Relaxed structures from a DFT study of Th substituting for Ir at the Σ5 (210)[001] symmetric tilt grain boundary in fcc Ir; one Th atom per 0.17 nm² of boundary, pulled along its normal at 0 K with the lateral lattice held, 30-site bicrystal 3.9 Å across at its narrowest with boundaries 13 Å apart

They can include metastable forms, forms that only their symmetry keeps from distorting, and reference structures, such as a clean host or a free molecule. Many lattices were held, and may come from another functional. Learned potentials proposed many of the starting structures, and made any amorphous part.

A periodic cell (28 Ir and 2 Th atoms), relaxed in r2SCAN with the lattice held, which leaves a compressive stress of 30.2 GPa along z:
30
Lattice="3.8527 0 0 1.9263 4.3074 0 0 0 26.6538" pbc="T T T"
Ir 3.85 0.465 1.315
Ir 3.85 3.12 2.088
Ir 1.924 1.34 2.88
Ir 1.924 3.909 3.761
Ir 3.85 2.169 4.56
Ir 1.925 0.426 5.405
Ir 1.925 3.009 6.247
Ir 3.85 1.299 7.034
Ir 3.851 3.882 7.876
Ir 1.925 2.139 8.721
Ir 3.851 0.399 9.52
Ir 3.852 2.968 10.401
Ir 1.926 1.188 11.193
Ir 1.925 3.843 11.966
Th 3.85 2.127 13.304
Ir 1.926 3.843 14.642
Ir 1.927 1.189 15.415
Ir 3.852 2.969 16.207
Ir 3.852 0.4 17.088
Ir 1.926 2.14 17.887
Ir 3.852 3.883 18.732
Ir 3.851 1.3 19.574
Ir 1.926 3.01 20.361
Ir 1.925 0.427 21.203
Ir 3.851 2.17 22.048
Ir 1.925 3.91 22.846
Ir 1.925 1.34 23.728
Ir 3.85 3.12 24.52
Ir 3.851 0.466 25.293
Th 1.926 2.182 26.631

A periodic cell (28 Ir and 2 Th atoms), relaxed in r2SCAN with the lattice held, which leaves a compressive stress of 12.7 GPa along z:
30
Lattice="3.8527 0 0 1.9263 4.3074 0 0 0 27.4534" pbc="T T T"
Ir 3.851 0.42 1.384
Ir 3.85 3.084 2.209
Ir 1.924 1.309 2.989
Ir 1.924 3.896 3.888
Ir 3.851 2.152 4.72
Ir 1.924 0.417 5.577
Ir 1.925 3.006 6.43
Ir 3.85 1.296 7.249
Ir 3.851 3.885 8.102
Ir 1.925 2.15 8.959
Ir 3.851 0.406 9.79
Ir 3.851 2.993 10.69
Ir 1.925 1.217 11.47
Ir 1.925 3.881 12.295
Th 3.849 2.163 13.703
Ir 1.924 3.881 15.11
Ir 1.925 1.217 15.935
Ir 3.85 2.992 16.715
Ir 3.85 0.405 17.615
Ir 1.924 2.149 18.446
Ir 3.85 3.884 19.304
Ir 3.849 1.296 20.156
Ir 1.924 3.006 20.975
Ir 1.924 0.417 21.828
Ir 3.85 2.152 22.685
Ir 1.924 3.896 23.517
Ir 1.923 1.309 24.416
Ir 3.849 3.084 25.197
Ir 3.85 0.42 26.021
Th 1.926 2.138 27.429

A periodic cell (28 Ir and 2 Th atoms), relaxed in r2SCAN with the lattice held, which leaves a tensile stress of 1.0 GPa along z:
30
Lattice="3.8527 0 0 1.9263 4.3074 0 0 0 28.253" pbc="T T T"
Ir 3.852 0.403 1.466
Ir 3.851 3.071 2.332
Ir 1.926 1.299 3.104
Ir 1.926 3.899 4.018
Ir 3.852 2.152 4.882
Ir 1.926 0.422 5.75
Ir 1.927 3.013 6.611
Ir 3.852 1.302 7.462
Ir 3.852 3.893 8.324
Ir 1.926 2.164 9.192
Ir 3.852 0.416 10.056
Ir 3.852 3.016 10.969
Ir 1.926 1.245 11.741
Ir 1.926 3.912 12.607
Th 3.85 2.194 14.1
Ir 1.925 3.911 15.593
Ir 1.925 1.244 16.458
Ir 3.851 3.016 17.23
Ir 3.851 0.416 18.144
Ir 1.924 2.163 19.008
Ir 3.851 3.892 19.877
Ir 3.85 1.301 20.738
Ir 1.925 3.012 21.588
Ir 1.924 0.421 22.45
Ir 3.851 2.151 23.319
Ir 1.924 3.898 24.183
Ir 1.924 1.298 25.096
Ir 3.85 3.07 25.869
Ir 3.851 0.403 26.734
Th 1.926 2.12 28.227

A periodic cell (28 Ir and 2 Th atoms), relaxed in r2SCAN with the lattice held, which leaves a tensile stress of 11.3 GPa along z:
30
Lattice="3.8527 0 0 1.9263 4.3074 0 0 0 29.0526" pbc="T T T"
Ir 3.854 0.392 1.568
Ir 3.854 3.056 2.463
Ir 1.928 1.288 3.229
Ir 1.927 3.896 4.153
Ir 3.855 2.147 5.048
Ir 1.928 0.421 5.926
Ir 1.929 3.012 6.795
Ir 3.854 1.3 7.676
Ir 3.855 3.892 8.544
Ir 1.928 2.166 9.422
Ir 3.856 0.418 10.318
Ir 3.855 3.026 11.241
Ir 1.929 1.258 12.008
Ir 1.929 3.923 12.902
Th 3.853 2.21 14.498
Ir 1.928 3.927 16.093
Ir 1.929 1.262 16.988
Ir 3.855 3.031 17.754
Ir 3.855 0.423 18.678
Ir 1.928 2.172 19.573
Ir 3.854 3.898 20.451
Ir 3.853 1.307 21.319
Ir 1.928 3.018 22.201
Ir 1.927 0.427 23.069
Ir 3.854 2.153 23.947
Ir 1.927 3.902 24.842
Ir 1.927 1.293 25.766
Ir 3.853 3.061 26.533
Ir 3.853 0.396 27.427
Th 1.929 2.109 29.024

A periodic cell (28 Ir and 2 Th atoms), relaxed in r2SCAN with the lattice held, which leaves a tensile stress of 18.7 GPa along z:
30
Lattice="3.8527 0 0 1.9263 4.3074 0 0 0 29.8522" pbc="T T T"
Ir 3.853 0.39 1.693
Ir 3.853 3.048 2.6
Ir 1.927 1.282 3.368
Ir 1.926 3.894 4.298
Ir 3.854 2.147 5.219
Ir 1.927 0.424 6.104
Ir 1.928 3.015 6.976
Ir 3.853 1.301 7.886
Ir 3.854 3.893 8.758
Ir 1.927 2.17 9.643
Ir 3.855 0.423 10.564
Ir 3.855 3.034 11.495
Ir 1.928 1.269 12.262
Ir 1.928 3.926 13.169
Th 3.856 2.216 14.894
Ir 1.933 3.924 16.618
Ir 1.933 1.267 17.526
Ir 3.86 3.033 18.293
Ir 3.86 0.421 19.224
Ir 1.933 2.168 20.144
Ir 3.859 3.891 21.029
Ir 3.859 1.3 21.901
Ir 1.933 3.013 22.811
Ir 1.932 0.422 23.683
Ir 3.859 2.145 24.568
Ir 1.931 3.892 25.489
Ir 1.932 1.281 26.419
Ir 3.858 3.046 27.187
Ir 3.858 0.389 28.094
Th 1.93 2.099 29.82

A periodic cell (28 Ir and 2 Th atoms), relaxed in r2SCAN with the lattice held, which leaves a tensile stress of 23.1 GPa along z:
30
Lattice="3.8527 0 0 1.9263 4.3074 0 0 0 30.6518" pbc="T T T"
Ir 3.854 0.401 1.849
Ir 3.854 3.041 2.748
Ir 1.927 1.276 3.532
Ir 1.926 3.884 4.467
Ir 3.854 2.143 5.397
Ir 1.927 0.422 6.284
Ir 1.928 3.013 7.16
Ir 3.853 1.3 8.089
Ir 3.854 3.892 8.965
Ir 1.927 2.171 9.853
Ir 3.855 0.43 10.782
Ir 3.855 3.037 11.718
Ir 1.928 1.273 12.501
Ir 1.928 3.912 13.401
Th 3.855 2.237 15.288
Ir 1.931 3.909 17.175
Ir 1.931 1.27 18.075
Ir 3.858 3.034 18.858
Ir 3.858 0.426 19.794
Ir 1.93 2.168 20.723
Ir 3.856 3.889 21.611
Ir 3.856 1.297 22.487
Ir 1.931 3.011 23.416
Ir 1.93 0.419 24.292
Ir 3.856 2.14 25.18
Ir 1.929 3.882 26.109
Ir 1.929 1.274 27.045
Ir 3.856 3.038 27.828
Ir 3.855 0.399 28.728
Th 1.929 2.073 30.614

A periodic cell (28 Ir and 2 Th atoms), relaxed in r2SCAN with the lattice held, which leaves a tensile stress of 18.3 GPa along z:
30
Lattice="3.8527 0 0 1.9263 4.3074 0 0 0 31.4514" pbc="T T T"
Ir 3.853 1.273 2.118
Ir 3.854 3.882 2.987
Ir 1.927 2.135 3.824
Ir 3.852 0.379 4.719
Ir 3.853 2.967 5.646
Ir 1.928 1.254 6.501
Ir 1.928 3.846 7.38
Ir 3.854 2.139 8.289
Ir 1.928 0.428 9.168
Ir 1.927 3.011 10.046
Ir 3.855 1.286 10.934
Ir 3.855 3.873 11.862
Ir 1.928 2.1 12.675
Ir 3.855 0.393 13.573
Th 3.856 3.607 15.525
Ir 1.93 3.031 17.843
Ir 1.93 0.423 18.713
Ir 3.857 2.17 19.549
Ir 1.932 3.926 20.445
Ir 1.931 1.337 21.372
Ir 3.856 3.051 22.226
Ir 3.856 0.459 23.105
Ir 1.93 2.165 24.014
Ir 3.857 3.877 24.893
Ir 3.857 1.293 25.771
Ir 1.929 3.018 26.659
Ir 1.93 0.431 27.586
Ir 3.857 2.204 28.4
Ir 1.93 3.912 29.297
Th 1.928 0.696 31.251

A periodic cell (28 Ir and 2 Th atoms), relaxed in r2SCAN with the lattice held, which leaves a tensile stress of 20.3 GPa along z:
30
Lattice="3.8527 0 0 1.9263 4.3074 0 0 0 31.0516" pbc="T T T"
Ir 3.852 0.501 2.189
Ir 3.852 3.097 3.104
Ir 1.926 1.343 3.936
Ir 1.924 3.915 4.83
Ir 3.852 2.192 5.746
Ir 1.925 0.471 6.627
Ir 1.926 3.063 7.501
Ir 3.851 1.352 8.417
Ir 3.852 3.947 9.3
Ir 1.925 2.225 10.17
Ir 3.853 0.478 11.099
Ir 3.853 3.088 12.038
Ir 1.926 1.324 12.807
Ir 1.926 3.969 13.71
Th 3.853 2.256 15.488
Ir 1.925 3.957 17.262
Ir 1.925 1.311 18.166
Ir 3.852 3.074 18.934
Ir 3.852 0.464 19.875
Ir 1.925 2.21 20.803
Ir 3.851 3.931 21.673
Ir 3.851 1.337 22.555
Ir 1.926 3.047 23.473
Ir 1.924 0.454 24.346
Ir 3.851 2.175 25.228
Ir 1.923 3.897 26.143
Ir 1.925 1.325 27.037
Ir 3.851 3.078 27.868
Ir 3.85 0.483 28.785
Th 1.926 0.705 31.01

A periodic cell (28 Ir and 2 Th atoms), relaxed in r2SCAN with the lattice held, which leaves a tensile stress of 23.6 GPa along z:
30
Lattice="3.8527 0 0 1.9263 4.3074 0 0 0 30.8517" pbc="T T T"
Ir 3.853 0.399 1.893
Ir 3.854 3.032 2.79
Ir 1.927 1.267 3.579
Ir 1.927 3.872 4.515
Ir 3.855 2.133 5.443
Ir 1.928 0.412 6.331
Ir 1.928 3.004 7.208
Ir 3.853 1.291 8.138
Ir 3.853 3.883 9.015
Ir 1.927 2.162 9.903
Ir 3.854 0.423 10.831
Ir 3.853 3.029 11.768
Ir 1.926 1.264 12.556
Ir 1.926 3.897 13.455
Th 3.849 2.266 15.384
Ir 1.922 3.905 17.317
Ir 1.921 1.272 18.214
Ir 3.848 3.036 19.003
Ir 3.848 0.431 19.939
Ir 1.921 2.17 20.868
Ir 3.847 3.891 21.755
Ir 3.847 1.3 22.632
Ir 1.922 3.013 23.563
Ir 1.922 0.421 24.44
Ir 3.848 2.142 25.327
Ir 1.921 3.882 26.255
Ir 1.922 1.276 27.192
Ir 3.849 3.041 27.98
Ir 3.849 0.409 28.879
Th 1.926 2.037 30.81

A periodic cell (28 Ir and 2 Th atoms), relaxed in PBEsol with the lattice held, which leaves a compressive stress of 29.5 GPa along z:
30
Lattice="3.8338 0 0 1.9169 4.2864 0 0 0 26.5234" pbc="T T T"
Ir 3.831 0.459 1.293
Ir 3.83 3.096 2.058
Ir 1.913 1.331 2.854
Ir 1.914 3.884 3.73
Ir 3.83 2.156 4.525
Ir 1.914 0.423 5.366
Ir 1.914 2.992 6.205
Ir 3.83 1.291 6.993
Ir 3.831 3.86 7.832
Ir 1.914 2.127 8.672
Ir 3.831 0.398 9.468
Ir 3.831 2.952 10.344
Ir 1.915 1.187 11.139
Ir 1.915 3.824 11.904
Th 3.829 2.12 13.229
Ir 1.914 3.823 14.555
Ir 1.914 1.187 15.32
Ir 3.831 2.952 16.115
Ir 3.831 0.398 16.991
Ir 1.914 2.126 17.787
Ir 3.83 3.86 18.627
Ir 3.83 1.29 19.467
Ir 1.914 2.991 20.254
Ir 1.914 0.422 21.093
Ir 3.83 2.156 21.934
Ir 1.914 3.884 22.729
Ir 1.913 1.33 23.606
Ir 3.83 3.095 24.401
Ir 3.83 0.459 25.166
Th 1.915 2.162 26.492

A periodic cell (28 Ir and 2 Th atoms), relaxed in PBEsol with the lattice held, which leaves a compressive stress of 11.7 GPa along z:
30
Lattice="3.8338 0 0 1.9169 4.2864 0 0 0 27.3191" pbc="T T T"
Ir 3.822 0.419 1.361
Ir 3.822 3.065 2.179
Ir 1.905 1.305 2.963
Ir 1.905 3.876 3.858
Ir 3.823 2.143 4.685
Ir 1.906 0.419 5.538
Ir 1.906 2.994 6.388
Ir 3.822 1.293 7.206
Ir 3.823 3.867 8.057
Ir 1.906 2.143 8.91
Ir 3.823 0.411 9.736
Ir 3.823 2.981 10.632
Ir 1.907 1.222 11.415
Ir 1.906 3.867 12.234
Th 3.822 2.16 13.627
Ir 1.906 3.866 15.02
Ir 1.907 1.22 15.838
Ir 3.823 2.98 16.622
Ir 3.823 0.409 17.517
Ir 1.906 2.142 18.344
Ir 3.823 3.866 19.197
Ir 3.822 1.292 20.048
Ir 1.907 2.992 20.866
Ir 1.906 0.417 21.716
Ir 3.822 2.142 22.569
Ir 1.905 3.875 23.396
Ir 1.905 1.304 24.291
Ir 3.822 3.064 25.076
Ir 3.822 0.418 25.894
Th 1.907 2.125 27.287

A periodic cell (28 Ir and 2 Th atoms), relaxed in PBEsol with the lattice held, which leaves a tensile stress of 2.3 GPa along z:
30
Lattice="3.8338 0 0 1.9169 4.2864 0 0 0 28.1148" pbc="T T T"
Ir 3.822 0.393 1.445
Ir 3.822 3.041 2.305
Ir 1.906 1.285 3.081
Ir 1.905 3.868 3.991
Ir 3.823 2.134 4.848
Ir 1.906 0.415 5.713
Ir 1.907 2.992 6.573
Ir 3.822 1.291 7.422
Ir 3.823 3.868 8.282
Ir 1.906 2.149 9.147
Ir 3.823 0.415 10.003
Ir 3.823 2.997 10.914
Ir 1.906 1.242 11.69
Ir 1.906 3.89 12.55
Th 3.821 2.183 14.026
Ir 1.905 3.89 15.502
Ir 1.905 1.242 16.362
Ir 3.822 2.998 17.138
Ir 3.822 0.415 18.048
Ir 1.905 2.15 18.905
Ir 3.822 3.869 19.77
Ir 3.821 1.292 20.63
Ir 1.906 2.992 21.479
Ir 1.904 0.415 22.339
Ir 3.822 2.134 23.204
Ir 1.904 3.869 24.061
Ir 1.905 1.286 24.971
Ir 3.821 3.042 25.747
Ir 3.821 0.393 26.607
Th 1.907 2.1 28.083

A periodic cell (28 Ir and 2 Th atoms), relaxed in PBEsol with the lattice held, which leaves a tensile stress of 12.7 GPa along z:
30
Lattice="3.8338 0 0 1.9169 4.2864 0 0 0 28.9105" pbc="T T T"
Ir 3.82 0.378 1.543
Ir 3.82 3.024 2.43
Ir 1.904 1.271 3.201
Ir 1.903 3.862 4.124
Ir 3.821 2.126 5.009
Ir 1.904 0.411 5.883
Ir 1.905 2.989 6.75
Ir 3.82 1.288 7.629
Ir 3.821 3.865 8.496
Ir 1.904 2.15 9.371
Ir 3.821 0.415 10.255
Ir 3.821 3.006 11.177
Ir 1.905 1.253 11.949
Ir 1.904 3.899 12.836
Th 3.819 2.192 14.417
Ir 1.903 3.899 15.998
Ir 1.904 1.253 16.885
Ir 3.82 3.006 17.657
Ir 3.821 0.415 18.579
Ir 1.903 2.151 19.464
Ir 3.82 3.866 20.338
Ir 3.819 1.288 21.205
Ir 1.903 2.99 22.084
Ir 1.902 0.412 22.951
Ir 3.819 2.127 23.826
Ir 1.902 3.863 24.711
Ir 1.903 1.272 25.633
Ir 3.819 3.025 26.404
Ir 3.819 0.379 27.292
Th 1.905 2.085 28.872

A periodic cell (28 Ir and 2 Th atoms), relaxed in PBEsol with the lattice held, which leaves a tensile stress of 19.9 GPa along z:
30
Lattice="3.8338 0 0 1.9169 4.2864 0 0 0 29.7062" pbc="T T T"
Ir 3.823 0.38 1.67
Ir 3.823 3.017 2.567
Ir 1.906 1.267 3.341
Ir 1.906 3.86 4.271
Ir 3.823 2.127 5.178
Ir 1.907 0.414 6.059
Ir 1.908 2.992 6.93
Ir 3.823 1.289 7.836
Ir 3.824 3.867 8.707
Ir 1.907 2.154 9.588
Ir 3.825 0.421 10.495
Ir 3.825 3.014 11.425
Ir 1.908 1.264 12.199
Ir 1.908 3.901 13.096
Th 3.823 2.199 14.81
Ir 1.906 3.902 16.523
Ir 1.907 1.265 17.419
Ir 3.824 3.015 18.195
Ir 3.824 0.422 19.124
Ir 1.906 2.155 20.03
Ir 3.823 3.868 20.911
Ir 3.822 1.29 21.784
Ir 1.907 2.992 22.688
Ir 1.906 0.414 23.56
Ir 3.823 2.127 24.441
Ir 1.906 3.86 25.348
Ir 1.906 1.267 26.276
Ir 3.822 3.017 27.052
Ir 3.823 0.38 27.948
Th 1.908 2.082 29.662

A periodic cell (28 Ir and 2 Th atoms), relaxed in PBEsol with the lattice held, which leaves a tensile stress of 24.2 GPa along z:
30
Lattice="3.8338 0 0 1.9169 4.2864 0 0 0 30.5019" pbc="T T T"
Ir 3.824 0.383 1.829
Ir 3.824 3.004 2.717
Ir 1.907 1.255 3.508
Ir 1.907 3.845 4.44
Ir 3.824 2.117 5.355
Ir 1.908 0.406 6.238
Ir 1.909 2.985 7.115
Ir 3.824 1.282 8.035
Ir 3.825 3.861 8.912
Ir 1.908 2.15 9.796
Ir 3.826 0.422 10.71
Ir 3.826 3.011 11.644
Ir 1.909 1.263 12.434
Ir 1.909 3.883 13.323
Th 3.825 2.209 15.2
Ir 1.909 3.888 17.08
Ir 1.908 1.268 17.967
Ir 3.826 3.016 18.759
Ir 3.826 0.427 19.692
Ir 1.908 2.155 20.606
Ir 3.825 3.866 21.489
Ir 3.824 1.287 22.367
Ir 1.909 2.99 23.286
Ir 1.908 0.411 24.163
Ir 3.824 2.123 25.047
Ir 1.907 3.851 25.961
Ir 1.906 1.261 26.894
Ir 3.824 3.01 27.685
Ir 3.824 0.389 28.574
Th 1.908 2.061 30.451

A periodic cell (28 Ir and 2 Th atoms), relaxed in PBEsol with the lattice held, which leaves a tensile stress of 19.3 GPa along z:
30
Lattice="3.8338 0 0 1.9169 4.2864 0 0 0 31.2976" pbc="T T T"
Th 1.904 0.705 0.124
Ir 1.904 3.865 2.054
Ir 3.821 2.165 2.942
Ir 1.903 0.407 3.755
Ir 1.903 2.98 4.678
Ir 3.821 1.265 5.56
Ir 3.821 3.838 6.435
Ir 1.904 2.133 7.312
Ir 3.821 0.434 8.214
Ir 3.821 3.015 9.092
Ir 1.905 1.308 9.946
Ir 1.905 3.883 10.864
Ir 3.821 2.14 11.755
Ir 1.904 0.405 12.588
Ir 1.904 3 13.457
Th 3.823 3.558 15.775
Ir 3.824 0.403 17.702
Ir 1.907 2.101 18.589
Ir 3.824 3.859 19.402
Ir 3.824 1.286 20.326
Ir 1.906 3.002 21.208
Ir 1.906 0.429 22.082
Ir 3.823 2.133 22.96
Ir 1.907 3.832 23.862
Ir 1.906 1.252 24.739
Ir 3.823 2.958 25.594
Ir 3.822 0.382 26.512
Ir 1.906 2.126 27.403
Ir 3.823 3.86 28.236
Ir 3.822 1.265 29.106

A periodic cell (28 Ir and 2 Th atoms), relaxed in PBEsol with the lattice held, which leaves a tensile stress of 25.3 GPa along z:
30
Lattice="3.8338 0 0 1.9169 4.2864 0 0 0 30.8998" pbc="T T T"
Ir 3.822 0.387 1.92
Ir 3.822 2.996 2.806
Ir 1.905 1.247 3.606
Ir 1.905 3.833 4.537
Ir 3.823 2.109 5.452
Ir 1.906 0.398 6.335
Ir 1.907 2.977 7.216
Ir 3.823 1.276 8.136
Ir 3.823 3.855 9.017
Ir 1.907 2.144 9.901
Ir 3.825 0.419 10.815
Ir 3.825 3.006 11.747
Ir 1.908 1.256 12.547
Ir 1.908 3.865 13.435
Th 3.826 2.28 15.4
Ir 1.915 3.883 17.371
Ir 1.915 1.274 18.257
Ir 3.832 3.023 19.058
Ir 3.832 0.437 19.989
Ir 1.915 2.162 20.903
Ir 3.831 3.872 21.787
Ir 3.831 1.293 22.668
Ir 1.915 2.994 23.587
Ir 1.914 0.415 24.469
Ir 3.831 2.127 25.353
Ir 1.913 3.851 26.266
Ir 1.913 1.264 27.198
Ir 3.83 3.014 27.998
Ir 3.83 0.405 28.886
Th 1.911 1.994 30.848

A periodic cell (28 Ir and 2 Th atoms), relaxed in PBEsol with the lattice held, which leaves a tensile stress of 22.5 GPa along z:
30
Lattice="3.8338 0 0 1.9169 4.2864 0 0 0 31.0987" pbc="T T T"
Ir 3.827 0.467 2.207
Ir 3.827 3.053 3.134
Ir 1.911 1.312 3.957
Ir 1.909 3.875 4.852
Ir 3.827 2.16 5.763
Ir 1.911 0.448 6.641
Ir 1.912 3.029 7.516
Ir 3.827 1.327 8.43
Ir 3.828 3.908 9.312
Ir 1.911 2.197 10.181
Ir 3.828 0.465 11.099
Ir 3.829 3.057 12.035
Ir 1.911 1.308 12.813
Ir 1.911 3.933 13.706
Th 3.829 2.236 15.505
Ir 1.91 3.934 17.305
Ir 1.909 1.31 18.199
Ir 3.827 3.058 18.976
Ir 3.827 0.466 19.912
Ir 1.909 2.199 20.83
Ir 3.825 3.909 21.699
Ir 3.825 1.328 22.581
Ir 1.909 3.03 23.495
Ir 1.908 0.449 24.37
Ir 3.825 2.161 25.248
Ir 1.906 3.875 26.159
Ir 1.908 1.312 27.054
Ir 3.825 3.053 27.877
Ir 3.824 0.468 28.804
Th 1.909 0.622 31.055

A periodic cell (28 Ir and 2 Th atoms), relaxed in RPBE with the lattice held, which leaves a compressive stress of 26.5 GPa along z:
30
Lattice="3.888 0 0 1.944 4.347 0 0 0 26.8985" pbc="T T T"
Ir 3.885 0.464 1.321
Ir 3.884 3.139 2.102
Ir 1.941 1.345 2.9
Ir 1.941 3.938 3.791
Ir 3.885 2.184 4.597
Ir 1.941 0.425 5.449
Ir 1.942 3.031 6.3
Ir 3.885 1.307 7.095
Ir 3.885 3.913 7.945
Ir 1.942 2.154 8.798
Ir 3.885 0.4 9.603
Ir 3.886 2.993 10.495
Ir 1.942 1.199 11.293
Ir 1.942 3.875 12.074
Th 3.884 2.143 13.422
Ir 1.941 3.875 14.77
Ir 1.942 1.199 15.551
Ir 3.885 2.993 16.349
Ir 3.885 0.4 17.24
Ir 1.941 2.155 18.046
Ir 3.885 3.914 18.898
Ir 3.884 1.307 19.749
Ir 1.941 3.031 20.544
Ir 1.941 0.425 21.394
Ir 3.884 2.184 22.247
Ir 1.941 3.938 23.053
Ir 1.94 1.345 23.944
Ir 3.884 3.139 24.742
Ir 3.884 0.464 25.523
Th 1.942 2.196 26.871

A periodic cell (28 Ir and 2 Th atoms), relaxed in RPBE with the lattice held, which leaves a compressive stress of 10.9 GPa along z:
30
Lattice="3.888 0 0 1.944 4.347 0 0 0 27.7054" pbc="T T T"
Ir 3.883 0.422 1.389
Ir 3.883 3.106 2.221
Ir 1.939 1.318 3.009
Ir 1.939 3.927 3.919
Ir 3.883 2.168 4.757
Ir 1.939 0.418 5.622
Ir 1.94 3.029 6.484
Ir 3.883 1.305 7.31
Ir 3.884 3.917 8.172
Ir 1.94 2.166 9.037
Ir 3.884 0.407 9.875
Ir 3.884 3.018 10.785
Ir 1.941 1.229 11.573
Ir 1.94 3.913 12.406
Th 3.883 2.179 13.823
Ir 1.941 3.913 15.241
Ir 1.941 1.23 16.074
Ir 3.885 3.018 16.861
Ir 3.885 0.408 17.771
Ir 1.94 2.167 18.61
Ir 3.885 3.917 19.475
Ir 3.884 1.306 20.337
Ir 1.941 3.03 21.163
Ir 1.94 0.419 22.025
Ir 3.884 2.169 22.89
Ir 1.94 3.928 23.728
Ir 1.94 1.318 24.638
Ir 3.883 3.107 25.426
Ir 3.884 0.423 26.259
Th 1.941 2.157 27.676

A periodic cell (28 Ir and 2 Th atoms), relaxed in RPBE with the lattice held, which leaves a tensile stress of 1.3 GPa along z:
30
Lattice="3.888 0 0 1.944 4.347 0 0 0 28.5124" pbc="T T T"
Ir 3.886 0.392 1.468
Ir 3.885 3.079 2.342
Ir 1.942 1.294 3.121
Ir 1.942 3.917 4.046
Ir 3.886 2.155 4.917
Ir 1.942 0.411 5.793
Ir 1.943 3.025 6.664
Ir 3.886 1.3 7.522
Ir 3.887 3.914 8.393
Ir 1.943 2.17 9.27
Ir 3.887 0.409 10.14
Ir 3.887 3.031 11.066
Ir 1.943 1.246 11.845
Ir 1.943 3.933 12.719
Th 3.885 2.199 14.221
Ir 1.942 3.932 15.724
Ir 1.943 1.245 16.598
Ir 3.886 3.03 17.377
Ir 3.887 0.408 18.302
Ir 1.942 2.169 19.173
Ir 3.886 3.914 20.049
Ir 3.885 1.3 20.92
Ir 1.943 3.025 21.778
Ir 1.942 0.41 22.65
Ir 3.886 2.155 23.526
Ir 1.941 3.916 24.396
Ir 1.942 1.294 25.321
Ir 3.885 3.079 26.102
Ir 3.885 0.393 26.975
Th 1.943 2.126 28.478

A periodic cell (28 Ir and 2 Th atoms), relaxed in RPBE with the lattice held, which leaves a tensile stress of 10.5 GPa along z:
30
Lattice="3.888 0 0 1.944 4.347 0 0 0 29.3193" pbc="T T T"
Ir 3.882 0.381 1.572
Ir 3.882 3.066 2.474
Ir 1.939 1.284 3.25
Ir 1.938 3.915 4.186
Ir 3.883 2.152 5.087
Ir 1.939 0.411 5.973
Ir 1.94 3.026 6.85
Ir 3.883 1.3 7.74
Ir 3.884 3.915 8.618
Ir 1.94 2.174 9.503
Ir 3.885 0.412 10.405
Ir 3.884 3.042 11.342
Ir 1.941 1.26 12.116
Ir 1.94 3.945 13.018
Th 3.883 2.213 14.625
Ir 1.941 3.944 16.232
Ir 1.942 1.26 17.134
Ir 3.885 3.041 17.909
Ir 3.885 0.41 18.845
Ir 1.941 2.173 19.746
Ir 3.885 3.913 20.632
Ir 3.884 1.299 21.509
Ir 1.941 3.025 22.4
Ir 1.94 0.41 23.277
Ir 3.884 2.151 24.163
Ir 1.939 3.914 25.064
Ir 1.94 1.283 26.002
Ir 3.883 3.065 26.775
Ir 3.884 0.38 27.678
Th 1.941 2.113 29.285

A periodic cell (28 Ir and 2 Th atoms), relaxed in RPBE with the lattice held, which leaves a tensile stress of 17.0 GPa along z:
30
Lattice="3.888 0 0 1.944 4.347 0 0 0 30.1263" pbc="T T T"
Ir 3.881 0.386 1.697
Ir 3.881 3.061 2.61
Ir 1.937 1.283 3.388
Ir 1.937 3.916 4.332
Ir 3.881 2.155 5.258
Ir 1.938 0.416 6.15
Ir 1.938 3.031 7.032
Ir 3.881 1.304 7.951
Ir 3.882 3.919 8.833
Ir 1.938 2.18 9.724
Ir 3.882 0.419 10.65
Ir 3.882 3.052 11.596
Ir 1.938 1.274 12.372
Ir 1.938 3.949 13.286
Th 3.88 2.225 15.023
Ir 1.937 3.95 16.76
Ir 1.938 1.275 17.674
Ir 3.881 3.053 18.451
Ir 3.882 0.42 19.396
Ir 1.937 2.181 20.322
Ir 3.881 3.92 21.214
Ir 3.88 1.305 22.095
Ir 1.938 3.032 23.015
Ir 1.937 0.417 23.896
Ir 3.881 2.156 24.788
Ir 1.936 3.917 25.714
Ir 1.936 1.283 26.659
Ir 3.88 3.062 27.436
Ir 3.88 0.387 28.35
Th 1.938 2.112 30.086

A periodic cell (28 Ir and 2 Th atoms), relaxed in RPBE with the lattice held, which leaves a tensile stress of 20.9 GPa along z:
30
Lattice="3.888 0 0 1.944 4.347 0 0 0 30.9333" pbc="T T T"
Ir 3.876 0.396 1.855
Ir 3.876 3.055 2.764
Ir 1.931 1.277 3.556
Ir 1.932 3.906 4.506
Ir 3.876 2.15 5.441
Ir 1.933 0.414 6.335
Ir 1.933 3.03 7.222
Ir 3.876 1.302 8.159
Ir 3.877 3.917 9.045
Ir 1.933 2.181 9.94
Ir 3.878 0.426 10.875
Ir 3.878 3.054 11.825
Ir 1.933 1.277 12.617
Ir 1.934 3.936 13.526
Th 3.877 2.251 15.425
Ir 1.935 3.934 17.323
Ir 1.935 1.276 18.233
Ir 3.879 3.054 19.025
Ir 3.879 0.425 19.976
Ir 1.934 2.181 20.909
Ir 3.878 3.917 21.804
Ir 3.877 1.302 22.691
Ir 1.935 3.029 23.628
Ir 1.934 0.414 24.514
Ir 3.878 2.15 25.409
Ir 1.933 3.906 26.343
Ir 1.933 1.277 27.295
Ir 3.877 3.054 28.086
Ir 3.877 0.395 28.995
Th 1.933 2.083 30.893

A periodic cell (28 Ir and 2 Th atoms), relaxed in RPBE with the lattice held, which leaves a tensile stress of 16.3 GPa along z:
30
Lattice="3.888 0 0 1.944 4.347 0 0 0 31.7402" pbc="T T T"
Th 1.941 0.713 0.126
Ir 1.943 3.973 2.089
Ir 3.888 2.246 2.996
Ir 1.943 0.46 3.818
Ir 1.943 3.068 4.755
Ir 3.888 1.328 5.65
Ir 3.888 3.935 6.535
Ir 1.944 2.207 7.424
Ir 3.887 0.485 8.339
Ir 3.887 3.101 9.227
Ir 1.944 1.37 10.092
Ir 1.945 3.981 11.024
Ir 3.888 2.21 11.927
Ir 1.944 0.448 12.773
Ir 1.944 3.083 13.657
Th 3.885 3.628 16.002
Ir 3.882 0.373 17.96
Ir 1.938 2.099 18.866
Ir 3.883 3.885 19.688
Ir 3.883 1.276 20.626
Ir 1.938 3.016 21.52
Ir 1.938 0.409 22.406
Ir 3.882 2.137 23.294
Ir 1.938 3.858 24.21
Ir 1.938 1.243 25.097
Ir 3.882 2.973 25.962
Ir 3.881 0.361 26.893
Ir 1.938 2.133 27.799
Ir 3.882 3.896 28.643
Ir 3.881 1.259 29.529
